Relaxed structures from a DFT study of these cases:
- an O vacancy with added Se near the interface of amorphous Al2O3 on amorphous InGaZnO4
- an O vacancy near the interface of amorphous Al2O3 on amorphous InGaZnO4

They can include metastable forms and reference structures, such as a clean host or a free molecule. Learned potentials proposed many of the starting structures, and made any amorphous part.

A periodic cell (Al52Ga20In20O157SeZn20, charge +4), relaxed in r2SCAN:
270
Lattice="11 0 0 0 11 0 0 0 25.6374" pbc="T T T"
O 0.286 9.934 0.245
Ga 8.317 3.688 0.323
O 7.563 9.474 0.307
O 5.551 7.136 0.375
In 2.586 3.946 0.495
Zn 3.613 0.542 0.709
Zn 6.995 0.269 0.79
Ga 5.7 5.311 1.003
O 8.92 5.31 1.028
In 3.541 7.489 1.132
In 9.424 9.123 1.072
O 5.963 3.298 1.169
In 10.914 6.158 1.173
O 1.395 7.735 1.166
O 3.856 5.348 1.408
O 9.139 2.645 1.641
O 3.172 2.22 1.676
Zn 0.032 2.916 1.69
O 3.298 9.895 1.711
O 0.455 0.982 1.772
Zn 1.43 9.681 1.853
O 0.901 4.538 2.203
O 5.773 0.348 2.421
O 8.701 10.693 2.412
O 9.591 7.543 2.528
Ga 5.711 2.191 2.551
O 6.372 5.7 2.785
Zn 8.385 5.834 2.861
Ga 10.28 0.387 3.033
O 4.292 7.756 3.1
O 0.268 9.761 3.45
Ga 2.822 2.093 3.452
Zn 8.815 2.959 3.502
In 4.21 9.96 3.571
O 7.091 2.222 3.804
Zn 4.89 4.829 3.818
O 1.003 6.782 3.775
O 4.554 2.806 3.883
Ga 1.28 4.939 3.987
Ga 10.643 8.005 3.979
In 7.303 0.017 4.121
O 9.317 4.652 4.214
O 1.571 3.067 4.309
Zn 2.839 7.185 4.276
In 6.014 7.423 4.303
O 2.882 0.52 4.431
O 10.031 1.517 4.462
O 3.147 5.258 4.584
O 5.939 9.5 4.585
O 7.893 7.025 5.016
Zn 1.432 10.188 4.958
O 2.879 8.932 5.097
Ga 5.781 2.602 5.415
O 6.121 4.435 5.438
O 8.676 10.11 5.439
Zn 0.111 2.935 5.593
O 10.618 8.21 5.788
O 6.651 1.083 5.949
O 0.795 4.918 5.941
In 8.23 5.106 5.896
O 4.971 6.934 6.101
In 9.688 0.573 6.441
In 2.764 4.148 6.393
Zn 2.84 0.998 6.501
O 4.199 2.483 6.55
In 8.606 8.332 6.589
O 0.704 10.8 6.641
Zn 0.228 6.573 6.699
In 3.797 8.393 6.898
O 9.733 2.647 6.998
O 1.564 2.483 7.063
Zn 5.592 5.454 7.248
O 4.093 10.559 7.268
O 9.336 6.385 7.368
O 1.704 7.729 7.554
In 6.302 10.918 7.584
O 7.363 4.438 7.706
Ga 0.711 9.313 7.73
O 6.943 8.932 7.774
O 8.369 0.46 8.139
O 3.973 4.582 8.098
In 8.023 2.582 8.407
Ga 4.354 2.726 8.48
O 10.01 9.126 8.495
O 6.006 1.88 8.604
In 0.225 3.023 8.613
Zn 8.433 5.548 8.924
O 4.087 8.438 9.012
O 5.851 6.185 9.146
Ga 3.756 10.378 9.121
O 1.862 9.836 9.21
O 3.286 1.315 9.366
O 9.428 3.886 9.518
Zn 2.207 7.765 9.542
O 10.777 1.223 9.555
In 6.183 8.201 9.552
O 1.756 3.792 9.835
Ga 9.851 7.94 9.921
O 5.516 10.443 9.916
Zn 1.451 0.52 9.983
In 9.229 10.979 10.011
Ga 4.566 5.266 10.084
O 8.202 7.105 10.116
O 0.378 6.991 10.161
O 4.554 3.407 10.369
Zn 5.972 1.452 10.535
O 7.927 1.598 10.564
O 3.053 6.346 10.678
Ga 2.893 2.712 10.972
In 1.123 5.347 11.123
O 9.687 9.313 11.217
In 9.193 2.974 11.466
O 1.948 1.249 11.701
O 5.341 5.902 11.823
Zn 7.367 6.286 11.761
O 3.198 9.16 11.788
O 0.069 3.579 11.913
Ga 4.152 7.439 11.911
Zn 4.839 10.273 11.907
O 5.777 8.514 11.999
O 5.005 1.144 12.193
O 8.057 4.543 12.266
O 9.88 0.975 12.462
O 2.756 3.798 12.56
Ga 0.663 0.854 12.908
Ga 9.784 8.576 12.921
O 8.182 7.603 13.108
O 0.573 8.038 13.247
Al 1.15 3.75 13.254
Zn 4.063 5.084 13.349
Ga 2.206 9.02 13.327
O 0.838 5.408 13.459
O 3.38 7.076 13.527
Ga 5.56 2.009 13.658
O 7.482 2.272 13.709
Al 7.228 4.087 13.712
Ga 6.622 8.419 13.718
O 5.481 3.838 13.815
In 8.432 0.373 14.008
O 1.395 10.609 13.971
O 6.562 10.26 14.097
O 0.716 2.357 14.298
O 9.586 9.709 14.346
Al 0.693 6.747 14.502
Se 9.972 2.352 14.945
O 7.413 5.388 14.925
O 3.065 9.13 15.028
O 5.776 7.567 15.195
O 10.179 7.087 15.32
O 5.212 1.404 15.385
Al 3.642 7.437 15.375
O 4.13 5.655 15.515
O 1.939 6.7 15.701
Al 1.938 10.345 15.748
Al 6.16 10.94 15.756
O 3.054 3.398 15.878
Al 5.832 5.628 15.877
Al 8.614 6.417 15.867
Al 9.9 8.835 15.861
O 7.844 0.297 16.152
O 2.173 0.97 16.337
Al 2.494 5.088 16.264
O 8.257 8.178 16.258
Al 1.525 2.566 16.356
O 0.733 4.243 16.413
O 0.429 9.554 16.426
O 10.658 1.998 16.528
Al 4.592 2.716 16.493
O 5.84 3.985 16.75
O 5.518 9.678 16.738
Al 6.584 8.194 16.898
Al 10.051 3.738 17.045
O 8.983 5.128 17.012
O 8.294 2.773 17.176
O 6.738 6.334 17.31
O 3.973 7.629 17.329
Al 7.404 4.247 17.573
O 2.711 10.087 17.621
Al 8 1.108 17.739
Al 4.218 9.283 17.876
O 4.262 1.861 17.973
O 2.635 5.224 18.02
O 1.563 2.542 18.228
Al 0.982 9.495 18.178
Al 2.635 0.942 18.27
O 6.538 0.539 18.565
Al 2.898 6.88 18.559
O 1.456 7.862 18.652
O 6.833 8.472 18.653
O 10.28 9.025 18.739
O 9.413 0.771 18.758
O 10.325 3.45 18.762
Al 1.255 4.329 18.787
O 0.929 0.18 18.909
O 0.099 5.675 18.923
Al 10.936 1.761 18.974
Al 7.262 6.785 19.133
O 7.609 4.62 19.291
O 8.976 6.773 19.436
Al 10.75 7.371 19.374
Al 5.155 1.41 19.508
Al 9.473 5.013 19.486
O 4.615 9.416 19.577
Al 9.524 10.263 19.722
Al 6.399 9.876 19.813
O 3.381 0.769 19.965
O 3.593 6.708 20.173
O 6.066 6.273 20.323
O 6.028 2.754 20.44
O 1.921 4.245 20.47
O 8.019 10.145 20.507
O 0.512 1.866 20.646
Al 1.032 0.128 20.839
Al 6.235 4.531 20.775
O 2.021 9.655 20.815
O 5.703 0.309 20.896
Al 3.767 10.251 21.016
O 9.861 4.657 21.137
O 0.166 7.363 21.094
Al 3.018 5.43 21.224
Al 5.043 7.462 21.227
O 10.441 10.409 21.175
O 6.312 8.716 21.456
Al 1.367 2.995 21.613
O 4.452 4.489 21.704
Al 6.672 1.622 21.791
Al 1.688 8.142 21.832
Al 0.151 5.749 22.012
O 3.675 8.481 22.027
Al 7.665 9.612 22.156
O 8.296 2.341 22.26
O 7.223 4.836 22.297
O 1.946 6.312 22.307
Al 8.872 4.154 22.512
O 1.088 0.346 22.632
O 2.74 2.387 22.557
O 0.602 4.027 22.767
O 3.952 10.943 22.793
Al 4.2 3.262 22.94
O 5.136 6.715 23.031
O 9.101 9.056 23.044
Al 10.637 10.21 22.955
O 7.14 0.123 23.059
O 5.644 2.26 23.148
O 9.84 5.908 23.242
O 0.783 8.803 23.322
Al 2.544 0.797 23.373
Al 6.554 5.821 23.618
Al 4.176 8.101 23.669
Al 9.292 7.448 23.828
Al 5.448 10.968 23.762
Al 8.679 1.626 23.861
O 10.037 0.531 24.222
O 9.353 3.498 24.231
O 7.567 7.183 24.189
O 5.434 9.233 24.255
Al 0.11 3.966 24.415
O 4.105 3.487 24.693
O 2.877 8.07 24.811
O 2.198 0.54 25.036
Al 5.768 2.688 25.037
O 6.594 4.637 24.976
Al 1.065 8.391 25.054
O 7.541 1.981 25.208
Al 6.582 8.273 25.194
O 5.268 0.853 25.311
O 1.023 5.194 25.266
O 10.265 7.683 25.295
O 0.655 2.61 25.402
Al 0.483 0.771 25.527

A periodic cell (Al52Ga20In20O157SeZn20, charge +4), relaxed in r2SCAN:
270
Lattice="11 0 0 0 11 0 0 0 25.6374" pbc="T T T"
O 7.55 9.475 0.247
O 0.268 9.915 0.238
Ga 8.297 3.724 0.311
In 2.579 3.951 0.51
O 5.657 7.175 0.641
Zn 6.987 0.264 0.738
Zn 3.573 0.541 0.709
In 9.393 9.094 1.044
Ga 5.699 5.299 1.059
O 8.956 5.31 1.079
In 3.557 7.489 1.13
O 5.866 3.251 1.173
In 10.927 6.142 1.178
O 1.383 7.719 1.188
O 3.848 5.356 1.409
O 9.106 2.649 1.614
O 0.431 0.979 1.75
O 3.127 2.203 1.694
Zn 0.005 2.915 1.651
O 3.282 9.895 1.723
Zn 1.414 9.656 1.845
O 0.917 4.508 2.213
O 5.783 0.312 2.413
O 8.706 10.665 2.397
O 9.596 7.555 2.543
Ga 5.71 2.153 2.56
O 6.387 5.618 2.853
Zn 8.413 5.835 2.902
Ga 10.282 0.362 3.013
O 4.267 7.744 3.128
Ga 2.825 2.072 3.471
Zn 8.812 2.95 3.477
O 0.294 9.765 3.475
In 4.204 9.934 3.574
O 7.099 2.192 3.807
O 0.995 6.756 3.813
O 4.566 2.764 3.912
Zn 4.91 4.78 3.871
Ga 1.3 4.917 4
Ga 10.654 8.013 3.985
In 7.299 10.966 4.083
O 9.359 4.606 4.244
Zn 2.827 7.175 4.293
In 6.012 7.389 4.283
O 10.051 1.514 4.433
O 1.606 3.058 4.361
O 2.897 0.507 4.467
O 3.17 5.247 4.604
O 5.932 9.467 4.597
O 7.902 6.976 4.995
Zn 1.443 10.188 4.997
O 2.878 8.919 5.131
Ga 5.83 2.561 5.422
O 8.691 10.044 5.374
O 6.158 4.394 5.486
Zn 0.136 2.943 5.614
O 10.636 8.2 5.805
In 8.263 5.075 5.913
O 6.705 1.039 5.952
O 0.843 4.903 5.986
O 5.014 6.928 6.122
In 9.685 0.542 6.338
In 2.817 4.136 6.413
Zn 2.917 0.992 6.517
O 4.268 2.471 6.589
In 8.619 8.276 6.557
Zn 0.263 6.568 6.701
O 0.684 10.787 6.681
In 3.839 8.396 6.907
O 9.823 2.585 7.028
O 1.641 2.461 7.115
Zn 5.653 5.452 7.257
O 4.12 10.553 7.296
O 9.372 6.354 7.37
O 1.73 7.737 7.587
In 6.34 10.889 7.593
O 7.434 4.415 7.746
O 7.037 8.914 7.791
Ga 0.76 9.323 7.784
O 8.455 0.428 8.075
O 4.03 4.591 8.116
In 8.098 2.546 8.405
Ga 4.465 2.735 8.504
O 6.106 1.866 8.63
In 0.306 2.953 8.644
O 10.111 9.066 8.643
Zn 8.518 5.517 8.963
O 4.118 8.441 9.028
O 5.977 6.224 9.142
Ga 3.815 10.387 9.169
O 1.905 9.879 9.258
O 3.388 1.327 9.426
Zn 2.271 7.733 9.54
O 9.479 3.765 9.559
In 6.23 8.248 9.576
O 5.63 10.418 9.821
O 10.789 1.279 9.899
In 9.3 10.784 9.865
O 1.731 3.687 10.017
Ga 4.721 5.293 10.092
Ga 10.039 7.863 10.107
Zn 1.506 0.471 10.181
O 8.38 7.045 10.193
O 0.578 6.931 10.32
O 4.669 3.453 10.356
Zn 6.111 1.279 10.523
O 8.047 1.37 10.599
O 3.233 6.38 10.685
Ga 3.069 2.675 10.983
In 1.453 5.31 11.31
O 9.851 9.325 11.299
In 9.53 2.564 11.371
O 2.098 1.308 11.786
O 5.499 5.958 11.834
Zn 7.44 6.454 11.824
Ga 4.248 7.534 11.897
O 5.892 8.525 11.942
O 3.314 9.263 11.856
O 10.817 4.082 12.054
O 5.132 1.215 12.181
Zn 4.965 10.315 12.27
O 8.258 4.65 12.386
O 2.961 3.986 12.477
O 10.091 1.133 12.818
Ga 0.903 1.062 13.133
Ga 9.821 8.792 13.063
O 8.243 7.734 13.189
Se 9.923 5.013 13.269
Zn 4.374 5.205 13.317
Ga 2.249 9.012 13.347
O 0.584 8.037 13.37
O 3.429 7.141 13.496
Ga 5.835 1.978 13.652
O 5.653 3.82 13.743
O 1.138 5.287 13.848
Ga 6.671 8.495 13.772
O 7.704 2.337 13.922
Al 2.051 3.763 13.937
Al 7.381 4.093 13.854
O 6.225 10.252 14.046
O 1.425 10.576 13.995
O 1.043 2.455 14.283
O 9.536 9.857 14.519
In 9.14 0.962 14.726
Al 0.713 6.803 14.658
O 7.43 5.489 14.949
O 3.122 9.151 15.049
O 5.774 7.602 15.226
O 5.22 1.46 15.339
O 4.137 5.685 15.444
Al 3.696 7.476 15.378
O 2.985 3.495 15.546
O 10.183 7.091 15.488
Al 6.103 10.936 15.681
O 1.983 6.8 15.829
Al 1.97 10.342 15.751
Al 5.833 5.711 15.879
Al 9.879 8.874 15.97
Al 1.142 2.418 16.132
Al 8.585 6.437 16.053
O 7.765 0.262 16.205
O 10.351 1.958 16.175
Al 2.408 5.108 16.241
O 2.156 0.998 16.294
O 8.238 8.218 16.329
Al 4.527 2.777 16.372
O 0.453 9.574 16.423
O 0.665 4.191 16.482
O 5.76 4.057 16.701
O 5.499 9.724 16.783
Al 9.824 3.482 16.937
Al 6.566 8.248 16.942
O 8.899 4.999 17.028
O 8.073 2.708 17.293
O 6.758 6.376 17.312
O 3.997 7.632 17.331
Al 7.279 4.218 17.628
O 2.711 10.116 17.617
Al 7.895 1.051 17.806
O 4.212 1.981 17.892
Al 4.194 9.285 17.894
O 2.627 5.159 17.959
O 1.428 2.465 18.124
Al 2.587 1.007 18.174
Al 0.955 9.508 18.161
Al 2.804 6.849 18.429
O 6.438 0.487 18.621
Al 1.148 4.264 18.607
O 1.406 7.871 18.596
O 10.222 3.385 18.681
O 6.786 8.483 18.705
O 10.22 9.011 18.666
O 9.357 0.718 18.751
O 0.888 0.141 18.92
O 0.069 5.657 18.864
Al 10.882 1.722 18.959
Al 7.224 6.763 19.161
O 7.497 4.696 19.312
O 8.953 6.762 19.348
Al 10.719 7.352 19.322
Al 9.439 4.983 19.38
Al 5.096 1.485 19.464
O 4.561 9.293 19.652
Al 9.486 10.216 19.722
O 3.373 0.808 19.849
Al 6.376 9.926 19.836
O 3.482 6.713 20.032
O 1.863 4.209 20.348
O 5.958 6.343 20.325
O 5.985 2.77 20.435
O 7.985 10.172 20.542
O 0.471 1.838 20.627
Al 0.989 0.102 20.838
Al 6.132 4.583 20.812
Al 4.866 7.709 20.822
O 5.573 0.321 20.885
O 2.082 9.694 20.864
O 0.136 7.385 21.038
Al 3.779 10.412 20.995
O 9.794 4.661 21.058
Al 2.948 5.425 21.103
O 10.434 10.329 21.157
Al 1.341 3.001 21.545
O 6.233 8.735 21.46
O 4.381 4.521 21.645
Al 6.591 1.626 21.829
Al 1.684 8.121 21.823
Al 0.094 5.742 21.932
O 3.636 8.273 22.048
O 1.875 6.256 22.225
Al 7.597 9.594 22.18
O 8.251 2.32 22.265
O 7.178 4.843 22.305
O 2.716 2.401 22.521
Al 8.837 4.154 22.461
O 1.037 0.351 22.63
O 0.531 4 22.703
O 3.897 10.918 22.79
Al 4.148 3.338 22.947
O 6.999 0.088 23.035
O 9.056 9.047 23.042
Al 10.603 10.186 22.952
O 5.614 2.371 23.143
O 9.805 5.904 23.183
O 0.757 8.779 23.309
Al 2.5 0.817 23.363
O 5.018 6.435 23.554
Al 6.569 5.757 23.71
Al 4.146 7.907 23.679
Al 9.275 7.433 23.817
Al 5.368 10.828 23.792
Al 8.693 1.681 23.882
O 10 0.518 24.218
O 9.327 3.506 24.213
O 7.569 7.15 24.221
O 5.367 9.117 24.268
Al 0.102 3.955 24.373
O 4.065 3.472 24.71
O 2.841 8.052 24.828
O 2.172 0.539 25.025
Al 5.727 2.645 25.032
O 6.691 4.595 25.082
Al 1.049 8.372 25.05
O 7.511 1.95 25.204
Al 6.552 8.215 25.222
O 5.219 0.81 25.28
O 1.007 5.169 25.253
O 10.261 7.656 25.28
O 0.614 2.593 25.371
Al 0.454 0.756 25.513

A periodic cell (Al52Ga20In20O157SeZn20, charge +4), relaxed in r2SCAN:
270
Lattice="11 0 0 0 11 0 0 0 25.6374" pbc="T T T"
O 0.225 9.915 0.206
Ga 8.306 3.666 0.335
O 7.534 9.474 0.289
O 5.503 7.159 0.38
In 2.536 3.957 0.505
Zn 3.567 0.546 0.709
Zn 6.94 0.256 0.77
Ga 5.659 5.327 1.012
O 8.869 5.302 1.027
In 10.874 6.129 1.128
In 3.489 7.498 1.139
O 1.337 7.724 1.141
In 9.386 9.091 1.074
O 5.948 3.301 1.189
O 3.813 5.366 1.37
O 9.154 2.633 1.636
O 0.432 0.952 1.745
O 3.157 2.221 1.677
Zn 0.052 2.897 1.71
O 3.274 9.88 1.696
Zn 1.4 9.686 1.814
O 0.915 4.554 2.15
O 5.763 0.337 2.416
O 8.702 10.66 2.404
O 9.61 7.514 2.519
Ga 5.713 2.179 2.563
O 6.361 5.694 2.784
Zn 8.385 5.818 2.889
Ga 10.283 0.347 3.028
O 4.288 7.746 3.096
Ga 2.842 2.088 3.462
Zn 8.834 2.939 3.504
O 0.3 9.748 3.45
In 4.196 9.938 3.56
O 7.107 2.199 3.798
O 1.064 6.765 3.775
O 4.575 2.783 3.912
Zn 4.959 4.798 3.885
Ga 1.323 4.926 3.966
Ga 10.691 7.978 3.953
In 7.306 10.985 4.106
O 1.498 3.046 4.183
O 9.364 4.63 4.203
Zn 2.893 7.154 4.332
In 6.031 7.414 4.291
O 2.894 0.511 4.435
O 10.034 1.495 4.435
O 3.189 5.207 4.585
O 5.936 9.482 4.564
O 7.911 6.979 4.997
Zn 1.437 10.16 5.005
O 2.906 8.925 5.114
Ga 5.862 2.581 5.435
O 8.694 10.06 5.393
O 6.214 4.412 5.456
Zn 0.178 2.911 5.578
O 10.651 8.186 5.757
In 8.33 5.085 5.921
O 6.73 1.052 5.955
O 0.88 4.918 5.96
O 4.984 6.924 6.088
In 9.678 0.553 6.377
Zn 2.98 1.005 6.473
In 2.844 4.174 6.454
O 4.304 2.502 6.582
In 8.653 8.289 6.557
Zn 0.323 6.601 6.701
O 0.673 10.786 6.66
In 3.87 8.432 6.911
O 1.658 2.44 6.975
O 9.815 2.617 6.979
Zn 5.707 5.491 7.255
O 4.185 10.589 7.257
O 9.423 6.386 7.365
O 1.758 7.796 7.587
In 6.418 10.914 7.625
O 7.475 4.452 7.741
O 7.055 8.911 7.78
Ga 0.776 9.375 7.826
O 8.483 0.474 8.132
O 4.105 4.615 8.094
In 8.149 2.604 8.474
Ga 4.513 2.761 8.504
O 6.151 1.904 8.637
In 0.319 2.893 8.558
O 10.108 9.161 8.646
Zn 8.565 5.564 8.965
O 4.201 8.51 9.008
O 6.016 6.241 9.141
Ga 3.899 10.45 9.129
O 1.978 9.93 9.235
O 3.44 1.345 9.402
O 9.599 3.868 9.513
Zn 2.346 7.909 9.585
In 6.305 8.25 9.609
O 1.905 3.676 9.681
O 10.897 1.259 9.778
O 5.708 10.457 9.835
In 9.35 10.931 9.975
Ga 4.768 5.319 10.104
Ga 9.993 7.971 10.092
Zn 1.585 0.513 10.177
O 8.376 7.086 10.217
O 0.579 7.111 10.251
O 4.701 3.475 10.366
Zn 6.185 1.351 10.558
O 8.125 1.569 10.593
O 3.241 6.412 10.582
In 1.366 5.316 10.786
Ga 3.08 2.744 10.943
O 9.871 9.389 11.349
In 9.442 2.935 11.516
O 2.089 1.415 11.776
O 3.24 9.195 11.824
O 0.147 4.035 11.92
O 5.458 5.935 11.869
Zn 7.575 6.261 11.899
Ga 4.228 7.47 11.903
O 5.86 8.503 11.917
O 5.078 1.131 12.118
Zn 4.924 10.255 12.1
O 8.092 4.413 12.185
O 2.771 4.182 12.327
O 10.103 1.255 12.795
Ga 0.903 1.055 13.128
Ga 9.815 8.789 13.101
Al 1.302 3.857 13.2
O 8.277 7.709 13.162
Zn 4.272 5.05 13.256
Ga 2.244 8.941 13.379
O 3.369 7.181 13.505
O 5.463 3.612 13.613
Al 7.201 3.955 13.614
O 0.513 8.017 13.586
Ga 5.707 1.806 13.665
Ga 6.694 8.478 13.704
O 7.572 2.203 13.891
O 6.243 10.237 14.006
O 1.455 10.575 13.982
O 0.757 5.311 14.086
O 1.194 2.503 14.239
O 9.541 9.852 14.557
In 9.08 0.932 14.658
O 7.319 5.262 14.726
Se 10.157 4.7 14.763
Al 0.661 6.908 14.972
O 3.107 9.143 15.102
O 5.818 7.622 15.196
O 4.299 5.674 15.329
Al 3.8 7.496 15.321
O 5.153 1.369 15.404
Al 6.102 10.875 15.647
Al 5.999 5.655 15.754
O 2.139 6.69 15.82
Al 1.968 10.37 15.759
O 2.91 3.437 15.945
Al 1.206 2.474 16.057
O 10.368 7.251 16.126
Al 9.868 9.019 16.107
O 7.754 0.157 16.202
O 10.341 1.782 16.172
O 0.105 4.125 16.222
Al 2.878 5.139 16.242
O 2.131 1.002 16.36
Al 4.469 2.673 16.466
O 8.26 8.316 16.489
O 0.478 9.67 16.495
O 5.655 4.034 16.753
O 5.493 9.701 16.767
Al 8.828 6.607 16.886
Al 6.541 8.237 16.914
Al 9.581 3.174 16.985
O 8.753 4.794 16.965
O 7.884 2.528 17.302
O 6.815 6.366 17.253
O 4.088 7.607 17.37
Al 7.169 4.076 17.631
O 2.732 10.107 17.671
Al 7.816 0.87 17.824
Al 4.233 9.294 17.916
O 4.179 1.895 18.013
O 2.691 5.201 17.99
O 1.32 2.607 18.082
Al 2.551 0.986 18.215
Al 1.032 9.497 18.215
Al 2.956 6.87 18.537
O 1.475 7.792 18.568
O 6.375 0.373 18.675
O 9.323 0.599 18.725
O 9.939 3.21 18.711
O 6.726 8.401 18.724
O 10.306 8.957 18.721
Al 1.382 4.276 18.77
O 8.975 6.656 18.787
O 0.891 0.198 18.889
Al 10.813 1.693 18.943
O 0.101 5.481 18.869
Al 7.141 6.687 19.099
Al 10.827 7.255 19.206
O 7.454 4.677 19.285
Al 9.42 4.824 19.304
Al 5.047 1.376 19.555
O 4.538 9.366 19.651
Al 9.481 10.139 19.73
Al 6.32 9.838 19.883
O 3.283 0.763 19.986
O 3.553 6.677 20.182
O 5.956 2.75 20.433
O 6.018 6.29 20.386
O 1.964 4.169 20.451
O 7.976 10.044 20.523
O 0.445 1.867 20.602
O 1.92 9.606 20.729
Al 0.984 0.128 20.802
Al 6.142 4.528 20.821
O 5.637 0.312 20.971
O 9.68 4.756 21.021
O 0.05 7.322 20.957
Al 3.66 10.223 21.034
Al 2.968 5.414 21.244
Al 4.967 7.49 21.243
O 10.397 10.399 21.159
O 6.223 8.737 21.533
Al 1.305 2.966 21.594
O 4.397 4.481 21.744
Al 6.62 1.638 21.79
Al 1.581 8.118 21.782
Al 0.013 5.748 21.921
O 3.559 8.478 22.028
O 8.242 2.362 22.237
O 1.807 6.287 22.233
Al 7.604 9.615 22.198
O 7.137 4.828 22.321
Al 8.811 4.186 22.488
O 1.057 0.323 22.591
O 2.65 2.407 22.599
O 0.419 4.002 22.662
O 3.872 10.933 22.797
Al 10.584 10.206 22.939
Al 4.138 3.244 22.971
O 5.043 6.734 23.037
O 9.052 9.052 23.047
O 7.129 0.15 23.082
O 5.577 2.231 23.154
O 9.732 5.919 23.167
O 0.708 8.768 23.275
Al 2.479 0.795 23.384
Al 6.461 5.831 23.631
Al 5.395 0.014 23.739
Al 4.111 8.145 23.671
Al 8.612 1.618 23.836
Al 9.215 7.441 23.823
O 9.994 0.539 24.181
O 9.293 3.511 24.217
O 7.49 7.192 24.175
O 5.382 9.268 24.247
Al 0.062 3.928 24.367
O 4.051 3.466 24.712
O 2.813 8.086 24.803
O 2.141 0.514 25.037
O 6.502 4.646 24.976
Al 1.005 8.375 25.028
Al 5.727 2.707 25.065
O 7.501 1.992 25.206
O 0.971 5.173 25.19
Al 6.52 8.293 25.189
O 5.224 0.863 25.313
O 10.211 7.654 25.269
O 0.61 2.59 25.369
Al 0.424 0.758 25.516
